Relaxed crystal structures

LiCaFeN2 (C2/m), relaxed in r2SCAN:
{"group": "C2/m", "cell": {"a": 10.435, "b": 4.848, "c": 6.188, "beta": 118.74}, "sites": [["Li", "4i", 0.0158, 0, 0.2159], ["Ca", "4i", 0.3165, 0, 0.8633], ["Fe", "4i", 0.3707, 0, 0.3755], ["N", "4i", 0.1908, 0, 0.1445], ["N", "4i", 0.4896, 0, 0.7095]]}

La2FeN3 (Immm), relaxed in r2SCAN:
{"group": "Immm", "cell": {"a": 3.811, "b": 3.696, "c": 12.716}, "sites": [["La", "4i", 0, 0, 0.3531], ["Fe", "2a", 0, 0, 0], ["N", "4i", 0, 0, 0.1556], ["N", "2b", 0.5, 0, 0]]}

LaFeN2 (P4/mmm), relaxed in r2SCAN:
{"group": "P4/mmm", "cell": {"a": 3.838, "c": 3.621}, "sites": [["La", "1d", 0.5, 0.5, 0.5], ["Fe", "1a", 0, 0, 0], ["N", "2f", 0, 0.5, 0]]}

La3FeN4 (Pmmm), relaxed in r2SCAN:
{"group": "Pmmm", "cell": {"a": 3.799, "b": 3.707, "c": 8.998}, "sites": [["La", "2t", 0.5, 0.5, 0.2078], ["La", "1c", 0, 0, 0.5], ["Fe", "1a", 0, 0, 0], ["N", "2q", 0, 0, 0.2198], ["N", "1b", 0.5, 0, 0], ["N", "1h", 0.5, 0.5, 0.5]]}

La2YFeN4 (Pmmm), relaxed in r2SCAN:
{"group": "Pmmm", "cell": {"a": 3.73, "b": 3.659, "c": 8.774}, "sites": [["La", "2t", 0.5, 0.5, 0.2139], ["Y", "1c", 0, 0, 0.5], ["Fe", "1a", 0, 0, 0], ["N", "2q", 0, 0, 0.23], ["N", "1b", 0.5, 0, 0], ["N", "1h", 0.5, 0.5, 0.5]]}

Lu3FeN4 (Pmmm), relaxed in r2SCAN:
{"group": "Pmmm", "cell": {"a": 3.544, "b": 3.287, "c": 8.416}, "sites": [["Lu", "2t", 0.5, 0.5, 0.2185], ["Lu", "1c", 0, 0, 0.5], ["Fe", "1a", 0, 0, 0], ["N", "2q", 0, 0, 0.2336], ["N", "1b", 0.5, 0, 0], ["N", "1h", 0.5, 0.5, 0.5]]}

Lu2FeN3 (Immm), relaxed in r2SCAN:
{"group": "Immm", "cell": {"a": 3.601, "b": 3.275, "c": 12.047}, "sites": [["Lu", "4i", 0, 0, 0.3495], ["Fe", "2a", 0, 0, 0], ["N", "4i", 0, 0, 0.1628], ["N", "2b", 0.5, 0, 0]]}
